Relaxed point defects in WN4Si2 (R3m)

Each is one defect in a periodic cell, named by the atoms that it adds and removes. Nearby atoms may have rearranged, and its site needn't be the most stable one. Unless it was free, the lattice is the bulk crystal's, which may come from another functional.

Si in place of one N atom (N47Si25W12, charge +3, atomic moments summing to 1.6 μB), loosely relaxed in r2SCAN+rVV10:
84
Lattice="8.654 -4.9964 0 0 9.9927 0 -2.8847 3.3309 10.0134" pbc="T T T"
N 5.769 -1.662 1.25
N 1.439 0.831 1.243
N 4.317 0.827 1.246
N 7.227 0.828 1.246
N 0.002 3.331 1.246
N 2.884 3.313 1.243
N 1.444 5.823 1.242
N 0.004 8.31 1.243
N 2.881 8.325 1.248
N 4.336 5.829 1.265
N 7.2 5.834 1.265
Si 5.772 3.23 1.845
Si 5.771 -1.674 3.003
Si 1.455 0.85 2.993
Si 4.342 0.806 2.984
Si 7.201 0.806 2.985
Si 0.003 3.339 3.003
Si 2.868 3.37 2.977
Si 1.433 5.845 2.994
Si 4.308 5.839 3.012
Si 7.235 5.84 3.012
Si 2.885 8.336 3.003
Si 0.02 8.366 2.977
N 4.461 2.585 3.435
N 7.086 2.582 3.439
N 7.215 -2.497 3.511
N 2.897 0.021 3.506
N 5.772 0.003 3.511
N 1.463 2.513 3.504
N -0.008 5.016 3.506
N 2.879 5.007 3.512
N 1.426 7.508 3.503
N 4.327 7.496 3.511
N 0.01 10.003 3.511
N 5.772 4.944 3.571
Si 5.774 3.377 4.376
N 5.771 3.326 6.228
N 2.885 3.317 6.443
N -1.44 5.826 6.449
N 0.001 8.321 6.448
N 5.768 -1.667 6.463
N 1.442 0.827 6.473
N 4.323 0.829 6.456
N -0.004 3.324 6.461
N 1.442 5.822 6.465
N 4.33 5.825 6.454
N 2.884 8.323 6.465
N -1.443 10.822 6.455
Si 4.323 -0.849 6.973
Si 5.768 1.59 6.992
Si 0.007 1.669 6.976
Si 2.875 1.654 6.987
Si -1.442 4.149 6.972
Si 1.431 4.157 6.959
Si 4.263 4.191 6.983
Si 0.007 6.654 6.974
Si 2.876 6.665 6.975
Si 5.771 6.67 6.973
Si -1.378 9.192 6.996
Si 1.452 9.157 6.973
N 4.331 -0.833 8.728
N -0.001 1.658 8.729
N 2.884 1.656 8.734
N 5.767 1.685 8.708
N 1.448 4.136 8.711
N 4.354 4.124 8.693
N -1.446 4.165 8.726
N -0.011 6.667 8.718
N 2.889 6.653 8.724
N 5.785 6.67 8.718
N -1.458 9.141 8.71
N 1.435 9.154 8.729
W 5.77 -1.663 9.996
W 4.324 0.832 9.997
W -0.003 3.32 9.988
W 2.886 3.318 9.987
W -1.447 5.827 9.988
W 1.423 5.806 9.966
W 4.357 5.81 9.963
W -2.878 8.316 9.993
W 0.001 8.322 9.995
W 2.885 8.332 10
W -1.435 10.822 9.989
W 1.439 10.822 9.999

Si in place of one N atom (N47Si25W12, charge +5), loosely relaxed in r2SCAN+rVV10:
84
Lattice="8.654 -4.9964 0 0 9.9927 0 -2.8847 3.3309 10.0134" pbc="T T T"
W 4.329 -2.496 0.003
W 7.204 -2.502 0.035
W 2.88 0.014 0.016
W 5.764 0.009 0.037
W 8.644 -0.008 0.018
W 1.439 2.5 0.036
W 2.896 4.99 0.005
W 1.444 7.49 0.006
W -0.006 9.985 0.035
W 4.32 2.499 0.083
W 7.235 2.482 0.09
W 5.782 4.985 0.052
N 5.729 -1.686 1.325
N 1.441 0.833 1.292
N 4.316 0.844 1.311
N 7.217 0.83 1.315
N -0.009 3.329 1.291
N 5.779 3.325 1.325
N 2.891 3.363 1.342
N 1.458 5.825 1.261
N 4.333 5.833 1.271
N 7.202 5.822 1.305
N 0.036 8.293 1.347
N 2.885 8.319 1.258
Si 1.401 5.801 2.956
Si 4.371 5.8 2.971
Si 2.884 8.374 2.954
Si 5.785 -1.66 3.095
Si 1.44 0.84 3.053
Si 4.328 0.84 3.078
Si 7.204 0.826 3.081
Si -0.007 3.322 3.052
Si 2.885 3.309 3.118
Si 5.776 3.321 3.083
Si 7.219 5.824 3.072
Si -0.015 8.333 3.121
N 7.208 -2.507 3.57
N 2.882 -0.013 3.552
N 5.76 -0.006 3.577
N 1.436 2.501 3.57
N 4.331 2.5 3.592
N 7.218 2.486 3.593
N 0.011 4.996 3.553
N 5.763 4.999 3.567
N 0.01 9.992 3.575
N 2.885 5.099 3.666
N 1.535 7.439 3.663
N 4.234 7.439 3.665
Si 2.886 6.67 5.23
N 5.78 -1.66 6.5
N 1.445 0.817 6.503
N 4.32 0.815 6.512
N 2.882 3.323 6.502
N 5.748 3.345 6.511
N 0.015 3.351 6.51
N -1.427 5.839 6.514
N 1.589 5.92 6.542
N 4.179 5.918 6.544
N 2.886 8.162 6.525
N -0.012 8.332 6.491
N -1.463 10.834 6.504
Si 4.366 -0.828 7.024
Si 2.882 1.65 7.022
Si -0.002 1.67 7
Si 5.765 1.667 7.017
Si 1.457 4.136 7.029
Si 4.307 4.134 7.031
Si -1.428 4.177 7.025
Si -0.024 6.695 7.027
Si 5.79 6.694 7.029
Si -1.462 9.17 7.012
Si 1.404 9.165 7.01
Si 2.881 6.674 7.677
N 4.309 -0.861 8.769
N -0.002 1.673 8.76
N 2.882 1.677 8.779
N 5.762 1.66 8.779
N -1.455 4.166 8.78
N 1.452 4.209 8.775
N 4.314 4.198 8.776
N 5.739 6.647 8.774
N 0.031 6.651 8.774
N 1.475 9.134 8.754
N -1.44 9.151 8.765

Si in place of one N atom (N47Si25W12, charge -1), loosely relaxed in r2SCAN+rVV10:
84
Lattice="8.654 -4.9964 0 0 9.9927 0 -2.8847 3.3309 10.0134" pbc="T T T"
W 4.325 -2.498 0
W 2.875 -0.004 0.004
W 4.314 2.497 0.008
W 5.763 4.988 0.012
N 7.207 0.817 1.242
N 5.768 -1.669 1.262
N 1.433 0.828 1.266
N 4.322 0.815 1.254
N -0.006 3.331 1.251
N 2.862 3.338 1.251
N 5.759 3.324 1.285
N 1.43 5.826 1.253
N 4.306 5.831 1.255
N 7.217 5.829 1.254
N 0.003 8.323 1.251
N 2.878 8.321 1.265
Si 5.764 -1.668 3.004
Si 1.434 0.828 3.008
Si 4.311 0.815 2.988
Si 7.213 0.815 2.978
Si -0.007 3.328 2.995
Si 2.86 3.327 2.986
Si 1.435 5.824 2.997
Si 4.313 5.84 2.989
Si 7.213 5.838 2.988
Si 0.008 8.321 2.986
Si 2.878 8.323 3.006
Si 5.761 3.326 3.051
N 4.278 2.471 3.444
N 7.243 2.469 3.442
N 5.763 5.039 3.446
N 7.209 -2.496 3.503
N 2.873 -0.01 3.509
N 5.764 0 3.499
N 1.426 2.493 3.504
N -0.002 4.987 3.498
N 2.879 4.991 3.499
N 1.442 7.487 3.504
N 4.32 7.498 3.507
N -0.009 9.985 3.503
Si 5.763 3.327 5.668
N 5.762 -1.677 6.503
N 1.44 0.829 6.504
N 4.275 0.754 6.515
N -0.007 3.327 6.498
N 2.794 3.322 6.515
N -1.405 5.753 6.514
N 1.43 5.827 6.506
N 4.28 5.897 6.516
N 0.076 8.319 6.515
N 2.877 8.319 6.501
N -1.41 10.895 6.515
Si 4.314 -0.872 7.016
Si 5.761 1.593 6.97
Si 0.019 1.682 7.013
Si 2.882 1.663 6.999
Si -1.445 4.126 7.013
Si 1.404 4.17 7.016
Si 4.262 4.191 6.973
Si -0.013 6.66 7.001
Si 2.851 6.676 7.019
Si 5.761 6.651 7
Si -1.394 9.189 6.97
Si 1.466 9.166 7.016
N 2.881 1.662 8.748
N 5.764 1.652 8.734
N 4.309 4.168 8.735
N 5.761 6.654 8.749
N -1.44 9.164 8.732
N 4.319 -0.855 8.759
N 0.009 1.668 8.757
N -1.451 4.143 8.756
N 1.421 4.171 8.759
N -0.01 6.66 8.75
N 2.859 6.663 8.764
N 1.449 9.166 8.759
W 4.325 0.83 10.002
W 2.88 3.326 10.002
W 5.762 3.327 9.986
W -1.451 5.822 10.003
W 4.315 5.828 10.011
W -0.012 8.326 10.001
W 5.763 8.318 10.011
W -1.449 10.821 10.002

Si in place of one N atom (N47Si25W12, charge -3), loosely relaxed in r2SCAN+rVV10:
84
Lattice="8.654 -4.9964 0 0 9.9927 0 -2.8847 3.3309 10.0134" pbc="T T T"
W 4.328 -2.494 0.013
W 7.225 -2.489 0.007
W 2.882 0.006 0.014
W 5.781 -0.006 0
W 1.426 2.508 0.002
W 4.327 2.503 0.036
W 7.207 2.494 0.03
W 0.004 4.995 0.009
W 5.767 4.987 0.037
W 1.441 7.477 0.009
W 0.005 9.99 0.012
N 5.775 -1.672 1.283
N 1.444 0.84 1.284
N 4.329 0.808 1.264
N 7.202 0.814 1.271
N 0.003 3.331 1.287
N 2.851 3.35 1.264
N 5.762 3.333 1.346
N 1.439 5.828 1.294
N 4.303 5.845 1.264
N 7.23 5.843 1.265
N 0.017 8.336 1.269
N 2.881 8.328 1.284
Si 5.764 -1.667 3.02
Si 1.438 0.84 3.025
Si 4.294 0.814 2.993
Si 7.221 0.819 3.003
Si -0.001 3.341 3.026
Si 2.846 3.325 2.991
Si 1.437 5.827 3.03
Si 4.323 5.87 2.994
Si 7.21 5.869 2.993
Si 0.016 8.323 3
Si 2.874 8.33 3.024
Si 5.753 3.341 3.159
N 4.225 2.445 3.438
N 7.287 2.454 3.445
N 5.767 5.111 3.441
N 7.22 -2.471 3.533
N 2.864 -0.015 3.531
N 5.758 0.006 3.513
N 1.415 2.499 3.538
N 0.001 4.99 3.54
N 2.892 4.999 3.516
N 1.45 7.494 3.53
N 4.311 7.522 3.533
N -0.011 9.996 3.511
Si 5.767 3.328 5.467
N 5.771 -1.679 6.521
N 1.452 0.832 6.516
N 4.305 0.776 6.537
N 0.007 3.32 6.522
N 2.823 3.326 6.535
N -1.394 5.755 6.515
N 1.443 5.829 6.526
N 4.298 5.88 6.543
N 0.088 8.32 6.518
N 2.895 8.32 6.529
N -1.41 10.869 6.541
Si 5.806 1.718 6.942
Si -1.467 9.098 6.945
Si 4.332 -0.849 7.034
Si 0.015 1.665 7.028
Si 2.904 1.663 7.014
Si -1.435 4.138 7.02
Si 4.353 4.144 6.964
Si 1.427 4.169 7.031
Si 5.776 6.643 7.022
Si -0.018 6.67 7.024
Si 2.871 6.668 7.042
Si 1.468 9.164 7.028
N 5.771 1.676 8.737
N 4.334 4.164 8.746
N -1.455 9.157 8.737
N 4.329 -0.845 8.776
N 0.01 1.668 8.772
N 2.889 1.66 8.757
N -1.448 4.153 8.765
N 1.435 4.178 8.773
N -0.007 6.667 8.761
N 2.87 6.663 8.789
N 5.766 6.657 8.767
N 1.453 9.172 8.772
W -0.028 8.344 10.012

Si in place of one N atom (N47Si25W12, charge +2, atomic moments summing to 0.8 μB), loosely relaxed in r2SCAN+rVV10:
84
Lattice="8.654 -4.9964 0 0 9.9927 0 -2.8847 3.3309 10.0134" pbc="T T T"
W 4.327 2.449 0.004
W 2.886 4.99 0.002
W 5.794 5.021 0.016
N 7.222 0.828 1.229
N 1.431 5.83 1.246
N -0.008 8.314 1.235
N 5.757 -1.654 1.259
N 1.424 0.838 1.257
N 4.294 0.8 1.276
N -0.009 3.344 1.255
N 2.881 3.309 1.279
N 4.331 5.846 1.285
N 7.214 5.875 1.283
N 2.863 8.326 1.258
Si 5.828 3.299 1.699
Si 5.734 -1.653 3.011
Si 4.301 0.843 3.023
Si 7.156 0.829 2.961
Si 1.416 0.861 3.008
Si -0.036 3.355 3.008
Si 2.843 3.366 3.024
Si 1.4 5.855 2.995
Si 4.279 5.852 3.032
Si 7.189 5.852 3.032
Si -0.022 8.38 2.966
Si 2.847 8.35 3.009
N 7.019 2.612 3.384
N 7.177 -2.477 3.523
N 2.853 0.026 3.52
N 5.741 0.023 3.517
N 1.408 2.524 3.52
N -0.051 5.038 3.501
N 2.841 5.022 3.525
N 1.384 7.52 3.503
N 4.289 7.517 3.522
N -0.031 10.009 3.518
N 4.323 2.548 3.611
N 5.727 4.997 3.642
Si 5.693 3.383 4.333
N 5.76 3.331 6.221
N 5.762 -1.659 6.467
N 1.432 0.828 6.484
N 4.314 0.834 6.466
N -0.013 3.33 6.474
N 2.869 3.324 6.454
N -1.443 5.834 6.465
N 1.433 5.827 6.487
N 4.318 5.833 6.462
N -0.005 8.321 6.462
N 2.876 8.329 6.487
N -1.449 10.826 6.459
Si 4.318 -0.84 6.988
Si 5.761 1.603 6.993
Si -0.002 1.671 6.986
Si 2.866 1.66 6.994
Si -1.45 4.158 6.986
Si 1.422 4.163 6.982
Si 4.258 4.193 6.98
Si 0.001 6.66 7.011
Si 2.868 6.669 7.001
Si 5.764 6.674 6.975
Si -1.392 9.191 6.994
Si 1.441 9.16 7.003
N 4.349 -0.814 8.734
N -0.009 1.662 8.735
N 2.87 1.659 8.737
N 5.77 1.69 8.71
N 1.435 4.129 8.728
N 4.35 4.114 8.686
N -1.45 4.177 8.737
N -0.006 6.675 8.75
N 2.885 6.659 8.744
N 5.787 6.68 8.713
N -1.458 9.142 8.712
N 1.414 9.155 8.749
W 4.36 5.797 9.94
W 5.759 -1.649 10.001
W 4.321 0.847 10.003
W -0.017 3.322 10.003
W 2.868 3.321 9.995
W 5.772 3.318 9.993
W -1.448 5.837 10.007
W -1.442 10.827 9.991
W 1.426 10.826 10.01

Si in place of one N atom (N47Si25W12, charge +4, atomic moments summing to 0.7 μB), loosely relaxed in r2SCAN+rVV10:
84
Lattice="8.654 -4.9964 0 0 9.9927 0 -2.8847 3.3309 10.0134" pbc="T T T"
W 4.335 -2.501 0.003
W 7.214 -2.491 0.037
W 0.012 0.004 0.037
W 2.885 0.006 0.017
W 5.762 0.01 0.034
W 1.441 2.507 0.033
W 4.323 2.489 0.034
W -0.003 4.996 0.017
W 2.899 4.989 0.003
W 5.825 4.993 0.036
W 1.456 7.491 0.008
W 7.243 2.513 0.073
N 5.739 -1.68 1.318
N 1.454 0.841 1.295
N 4.329 0.828 1.298
N 7.218 0.839 1.304
N -0.001 3.34 1.292
N 5.78 3.331 1.301
N 2.889 3.379 1.327
N 1.464 5.827 1.264
N 4.335 5.826 1.269
N 7.22 5.836 1.309
N 0.046 8.297 1.343
N 2.895 8.316 1.266
Si 0.002 3.33 3.048
Si 1.414 5.809 2.963
Si 4.371 5.812 2.97
Si 2.896 8.368 2.968
Si 5.791 -1.654 3.084
Si 1.449 0.844 3.051
Si 4.335 0.841 3.056
Si 7.209 0.833 3.062
Si 2.892 3.317 3.091
Si 5.78 3.327 3.057
Si 7.226 5.832 3.071
Si -0.006 8.337 3.113
N 2.891 -0.008 3.55
N 0.015 5.004 3.549
N 7.217 -2.498 3.568
N 5.769 0.001 3.569
N 1.445 2.507 3.565
N 4.336 2.504 3.569
N 7.221 2.494 3.577
N 5.77 5.003 3.556
N 4.263 7.454 3.645
N 0.016 9.998 3.573
N 2.891 5.092 3.659
N 1.529 7.45 3.655
Si 2.854 6.643 5.354
N 5.762 -1.671 6.503
N 1.432 0.809 6.501
N 4.306 0.803 6.511
N -0.004 3.338 6.501
N 2.872 3.316 6.5
N 5.735 3.338 6.511
N -1.446 5.829 6.505
N 1.554 5.898 6.527
N -0.022 8.327 6.489
N -1.482 10.827 6.506
N 4.148 5.909 6.591
N 2.863 8.14 6.568
Si 4.348 -0.842 7.037
Si 2.871 1.642 7.023
Si -0.016 1.661 7.002
Si 5.751 1.659 7.016
Si 1.441 4.13 7.016
Si 4.293 4.129 7.04
Si -1.443 4.168 7.022
Si -0.035 6.682 7.014
Si 5.768 6.687 7.044
Si -1.473 9.163 7.013
Si 1.396 9.155 7.019
Si 2.845 6.654 7.859
N 4.34 -0.827 8.774
N 0.003 1.668 8.758
N 2.886 1.676 8.776
N 5.764 1.667 8.774
N -1.448 4.168 8.776
N 1.438 4.177 8.759
N 4.321 4.2 8.778
N 0.012 6.652 8.758
N 5.769 6.657 8.782
N 1.483 9.138 8.755
N -1.437 9.154 8.764

Si in place of one N atom (N47Si25W12, charge -2, atomic moments summing to 0.5 μB), loosely relaxed in r2SCAN+rVV10:
84
Lattice="8.654 -4.9964 0 0 9.9927 0 -2.8847 3.3309 10.0134" pbc="T T T"
W 4.33 -2.493 0.016
W 7.219 -2.49 0.008
W 2.883 0.003 0.016
W 5.775 -0.008 -0.001
W 1.431 2.504 0.004
W 4.325 2.503 0.034
W 7.209 2.499 0.024
W 5.768 4.99 0.033
W 1.441 7.481 0.009
W 0.003 9.988 0.012
N 5.774 -1.668 1.281
N 1.442 0.837 1.282
N 4.33 0.813 1.267
N 7.207 0.817 1.263
N 0.002 3.335 1.276
N 2.859 3.347 1.265
N 5.766 3.332 1.328
N 1.437 5.827 1.282
N 4.307 5.84 1.266
N 7.227 5.839 1.267
N 0.014 8.333 1.268
N 2.881 8.327 1.281
Si 5.767 -1.665 3.021
Si 1.439 0.837 3.024
Si 4.305 0.819 2.998
Si 7.219 0.82 2.998
Si -0.001 3.338 3.018
Si 2.856 3.328 2.996
Si 1.439 5.828 3.022
Si 4.321 5.858 2.999
Si 7.214 5.857 2.998
Si 0.015 8.324 3.002
Si 2.879 8.329 3.023
Si 5.761 3.336 3.124
N 7.218 -2.48 3.527
N 2.872 -0.01 3.528
N 5.763 0.006 3.513
N 1.423 2.499 3.529
N 4.255 2.462 3.453
N 7.268 2.464 3.454
N 0.001 4.991 3.528
N 2.889 4.998 3.515
N 5.768 5.077 3.454
N 1.449 7.492 3.526
N 4.318 7.513 3.529
N -0.007 9.993 3.514
Si 5.766 3.33 5.579
N 5.77 -1.676 6.519
N 1.449 0.833 6.516
N 4.294 0.766 6.532
N 0.004 3.325 6.516
N 2.81 3.326 6.53
N -1.395 5.754 6.52
N 1.44 5.831 6.523
N 4.292 5.892 6.536
N 0.088 8.321 6.522
N 2.89 8.322 6.521
N -1.406 10.884 6.534
Si 4.326 -0.859 7.032
Si 5.787 1.65 6.962
Si 0.021 1.676 7.028
Si 2.895 1.665 7.012
Si -1.436 4.133 7.024
Si 1.417 4.172 7.031
Si 4.303 4.174 6.974
Si 5.772 6.65 7.018
Si -0.011 6.666 7.02
Si 2.864 6.676 7.038
Si -1.42 9.15 6.962
Si 1.472 9.167 7.029
N 5.77 1.666 8.739
N 4.323 4.17 8.745
N -1.445 9.162 8.736
N 4.328 -0.846 8.774
N 0.012 1.669 8.771
N 2.887 1.661 8.757
N -1.446 4.15 8.767
N 1.432 4.178 8.773
N -0.004 6.664 8.763
N 2.869 6.665 8.785
N 5.768 6.658 8.764
N 1.455 9.171 8.772
W -2.883 8.328 10.008
W -0.02 8.338 10.011

W in place of one N atom (N47Si24W13, charge +1), loosely relaxed in r2SCAN+rVV10:
84
Lattice="8.654 -4.9964 0 0 9.9927 0 -2.8847 3.3309 10.0134" pbc="T T T"
W 2.872 -0.004 0.022
W 5.752 -0.003 0.039
W 1.433 2.503 0.003
W 7.216 2.487 0.005
W -0.001 4.992 0.028
W 2.898 4.984 0.027
W 1.444 7.489 0.03
W 4.326 7.495 0.016
W 0 9.99 0.012
N 5.77 3.332 1.209
N 5.769 -1.669 1.285
N 1.432 0.838 1.278
N 7.203 0.849 1.307
N 4.315 0.853 1.303
N -0.002 3.335 1.28
N 2.894 3.321 1.287
N 1.45 5.824 1.293
N 4.348 5.823 1.269
N 7.208 5.831 1.259
N -0.016 8.323 1.29
N 2.879 8.326 1.29
Si 5.769 3.33 2.874
Si 5.768 -1.653 3.029
Si 1.449 0.858 3.023
Si 0.002 3.353 3.029
Si 2.874 3.363 3.029
Si 1.432 5.852 3.036
Si 4.295 5.869 2.991
Si 7.245 5.871 2.981
Si 2.879 8.349 3.036
Si 0.008 8.359 3.032
Si 4.328 0.841 3.052
Si 7.204 0.84 3.054
N 7.214 -2.484 3.528
N 2.883 0.023 3.543
N 1.448 2.521 3.535
N -0.004 5.017 3.545
N 2.885 5.023 3.533
N 5.772 5.006 3.486
N 1.434 7.516 3.543
N 4.324 7.508 3.533
N 0.001 10.021 3.527
N 5.766 0.01 3.553
N 4.367 2.559 3.575
N 7.171 2.558 3.578
W 5.771 3.949 5.406
N 5.769 -1.714 6.511
N 1.438 0.782 6.507
N 4.309 0.803 6.497
N -0.043 3.289 6.507
N -1.431 5.793 6.5
N 1.441 5.773 6.502
N 4.347 5.759 6.471
N 0.11 8.264 6.548
N 2.922 8.289 6.493
N -1.46 10.756 6.478
N 2.77 3.271 6.551
Si 5.767 1.743 6.893
Si 4.345 -0.852 7.003
Si -0.002 1.623 6.992
Si 2.865 1.62 7.021
Si -1.464 4.141 7.016
Si 1.38 4.121 7.033
Si 0.013 6.613 7.015
Si 2.882 6.619 6.97
Si 5.769 6.618 7.042
Si 1.499 9.121 7.024
Si 4.21 4.073 7.093
Si -1.328 9.068 7.099
N 5.768 1.711 8.717
N 2.896 6.641 8.726
N 4.338 -0.83 8.751
N -0.015 1.649 8.754
N 2.877 1.663 8.773
N 4.31 4.145 8.8
N -1.45 4.159 8.765
N 1.419 4.155 8.779
N -0.005 6.65 8.765
N 5.775 6.641 8.769
N -1.427 9.146 8.804
N 1.454 9.164 8.768
W 4.331 0.844 10.01
W 1.433 5.82 10.01
W 2.894 8.331 9.994

W in place of one N atom (N47Si24W13, charge +3), loosely relaxed in r2SCAN+rVV10:
84
Lattice="8.654 -4.9964 0 0 9.9927 0 -2.8847 3.3309 10.0134" pbc="T T T"
N 5.771 -1.674 1.244
N 1.45 0.835 1.243
N 0.003 3.331 1.249
N 1.434 5.829 1.241
N 2.881 8.322 1.25
N 4.341 0.841 1.253
N 7.205 0.841 1.252
N 2.907 3.332 1.258
N 4.333 5.8 1.259
N 7.203 5.803 1.261
N -0.024 8.327 1.26
W 5.775 3.379 1.732
Si 5.772 -1.678 3
Si 1.459 0.843 2.999
Si 4.344 0.815 3.005
Si 7.2 0.814 3.005
Si 0.003 3.333 3.004
Si 2.875 3.356 3.012
Si 1.43 5.838 2.998
Si 4.304 5.83 3.017
Si 7.24 5.831 3.019
Si 2.887 8.33 3.002
Si 0.014 8.352 3.013
N 7.215 -2.506 3.504
N 2.898 0.009 3.502
N 5.773 -0.009 3.516
N 1.455 2.505 3.503
N 4.403 2.545 3.536
N 7.142 2.544 3.535
N -0.008 5.005 3.502
N 2.875 5.005 3.52
N 1.436 7.501 3.503
N 4.33 7.486 3.503
N 0.016 10.001 3.521
N 5.773 4.926 3.567
Si 5.774 3.33 4.386
N 5.773 3.324 6.24
N 5.775 -1.668 6.448
N 2.883 3.32 6.438
N 4.337 5.822 6.441
N -0.003 8.323 6.438
N 2.885 8.333 6.45
N 1.443 0.834 6.466
N 4.326 0.834 6.453
N -0.003 3.324 6.461
N -1.442 5.823 6.455
N 1.434 5.821 6.453
N -1.438 10.822 6.455
Si 2.877 6.666 6.929
Si 4.333 -0.844 6.952
Si 5.77 1.59 6.998
Si 0.009 1.67 6.976
Si 2.878 1.658 6.98
Si -1.439 4.149 6.971
Si 1.432 4.156 6.955
Si 4.263 4.188 6.978
Si 0.003 6.658 6.968
Si 5.775 6.671 6.966
Si -1.379 9.193 6.996
Si 1.446 9.163 6.954
N 4.384 -0.817 8.705
N 2.885 1.648 8.732
N -0.002 1.661 8.73
N 5.773 1.687 8.713
N 1.46 4.113 8.708
N 4.34 4.096 8.687
N -1.43 4.17 8.73
N -0.026 6.694 8.713
N 2.893 6.656 8.673
N 5.803 6.7 8.711
N -1.473 9.149 8.712
N 1.383 9.169 8.707
W 1.431 5.811 9.933
W 4.355 5.807 9.927
W 2.886 8.358 9.906
W 4.334 0.831 9.993
W -2.866 3.341 9.991
W 0.006 3.321 9.993
W 2.886 3.305 9.987
W 5.769 3.322 9.995
W -1.44 5.834 9.994
W -0.019 8.33 9.99
W -1.445 10.83 9.992
W 1.434 10.823 9.996

W in place of one N atom (N47Si24W13, charge -1, atomic moments summing to 1.7 μB), loosely relaxed in r2SCAN+rVV10:
84
Lattice="8.654 -4.9964 0 0 9.9927 0 -2.8847 3.3309 10.0134" pbc="T T T"
W 4.333 -2.492 0.019
W 2.882 -0.001 0.023
W 1.447 7.488 -0.001
W 0 9.986 0.015
N 5.769 3.327 1.189
N 5.779 -1.66 1.275
N 1.439 0.834 1.282
N 4.33 0.847 1.275
N 7.214 0.839 1.256
N 0 3.338 1.266
N 2.881 3.333 1.267
N 1.437 5.825 1.261
N 4.333 5.825 1.275
N 7.206 5.825 1.275
N -0.01 8.313 1.27
N 2.885 8.325 1.287
Si 5.771 3.331 2.847
Si 5.773 -1.673 3.014
Si 1.45 0.838 3.021
Si 4.331 0.821 3.011
Si 7.21 0.819 2.994
Si 0.001 3.333 3.009
Si 2.873 3.342 3.004
Si 1.434 5.833 3.003
Si 4.317 5.834 3.01
Si 7.226 5.834 3.011
Si 0.01 8.334 3.006
Si 2.886 8.327 3.027
N 7.218 -2.501 3.521
N 2.891 0.002 3.528
N 5.773 -0.006 3.515
N 1.445 2.504 3.521
N 4.352 2.515 3.495
N 7.189 2.509 3.492
N -0.004 4.999 3.512
N 2.878 5.002 3.514
N 5.773 4.966 3.497
N 1.44 7.494 3.521
N 4.331 7.491 3.526
N 0.008 9.993 3.52
W 5.769 3.32 5.351
N 5.769 -1.668 6.516
N 1.443 0.837 6.518
N 4.263 0.751 6.533
N -0.002 3.33 6.514
N 2.788 3.322 6.532
N -1.384 5.744 6.533
N 1.437 5.828 6.507
N 4.288 5.92 6.523
N 0.095 8.317 6.53
N 2.882 8.331 6.503
N -1.398 10.92 6.533
Si 5.767 1.631 6.923
Si 4.303 4.18 6.927
Si -1.421 9.18 6.927
Si 4.32 -0.866 7.021
Si 0.027 1.688 7.031
Si 2.886 1.668 7.012
Si -1.438 4.129 7.028
Si 1.409 4.175 7.02
Si -0.006 6.663 7.002
Si 2.857 6.684 7.006
Si 5.77 6.659 7.002
Si 1.47 9.174 7.018
N 5.768 1.659 8.724
N 4.325 4.162 8.721
N 2.863 6.672 8.748
N -1.439 9.163 8.728
N 4.334 -0.847 8.768
N 0.019 1.675 8.779
N 2.886 1.668 8.768
N -1.447 4.142 8.777
N 1.42 4.171 8.768
N -0.013 6.664 8.757
N 5.777 6.661 8.758
N 1.455 9.183 8.766
W 4.336 0.836 10.012
W 2.888 3.336 10.009
W 5.77 3.329 9.985
W -1.453 5.829 10.011
W 1.425 5.831 10
W 4.332 5.819 9.982
W -0.003 8.334 10.007
W 2.883 8.336 10.005

W in place of one N atom (N47Si24W13, charge -3), loosely relaxed in r2SCAN+rVV10:
84
Lattice="8.654 -4.9964 0 0 9.9927 0 -2.8847 3.3309 10.0134" pbc="T T T"
W 4.343 -2.488 0.024
W 2.884 -0.001 0.029
W 4.301 2.504 0.001
W 5.769 5.005 0.007
W 0 9.973 0.022
N 5.764 3.327 1.214
N 5.788 -1.658 1.276
N 1.439 0.831 1.286
N 4.328 0.846 1.283
N 7.215 0.832 1.255
N 0 3.34 1.262
N 2.871 3.339 1.274
N 1.432 5.826 1.257
N 4.331 5.832 1.283
N 7.214 5.824 1.284
N -0.006 8.307 1.275
N 2.889 8.324 1.292
Si 5.769 3.33 2.884
Si 5.775 -1.674 3.009
Si 1.451 0.838 3.019
Si 4.333 0.826 3.019
Si 7.206 0.824 2.993
Si 0.001 3.334 2.999
Si 2.876 3.344 3.011
Si 1.43 5.835 2.993
Si 4.318 5.831 3.019
Si 7.224 5.828 3.019
Si 0.003 8.332 3.012
Si 2.886 8.327 3.026
N 7.22 -2.5 3.518
N 2.89 0.001 3.529
N 5.773 -0.012 3.511
N 1.441 2.505 3.519
N 4.339 2.51 3.491
N 7.195 2.502 3.486
N -0.004 4.998 3.505
N 2.869 5.009 3.51
N 5.771 4.977 3.495
N 1.44 7.494 3.519
N 4.331 7.494 3.526
N 0.014 9.995 3.52
W 5.763 3.329 5.375
N 5.77 -1.701 6.53
N 4.261 0.706 6.535
N 1.472 0.852 6.532
N -0.002 3.33 6.522
N 2.739 3.335 6.539
N -1.38 5.698 6.54
N 1.41 5.844 6.524
N 4.25 5.953 6.531
N 0.147 8.334 6.54
N 2.885 8.33 6.515
N -1.361 10.946 6.533
Si 5.768 1.659 6.849
Si 4.319 4.167 6.84
Si -1.433 9.163 6.848
Si 4.329 -0.891 7.025
Si 0.051 1.695 7.031
Si 2.935 1.695 6.996
Si -1.444 4.104 7.032
Si 1.39 4.192 7.024
Si 5.771 6.601 6.99
Si -0.055 6.691 6.989
Si 2.833 6.692 7.015
Si 1.493 9.192 7.025
N 5.769 1.646 8.717
N 4.31 4.17 8.71
N -1.427 9.172 8.717
N 4.338 -0.861 8.776
N 0.03 1.677 8.785
N 2.9 1.673 8.766
N -1.45 4.131 8.785
N 1.412 4.181 8.777
N 5.775 6.644 8.759
N -0.023 6.671 8.758
N 2.85 6.675 8.764
N 1.464 9.189 8.777
W 4.339 0.832 10.011
W 2.889 3.341 10.008
W 5.769 3.331 9.964
W -1.456 5.829 10.011
W 4.327 5.814 9.989
W -0.006 8.338 10.009
W -1.436 10.816 10.011
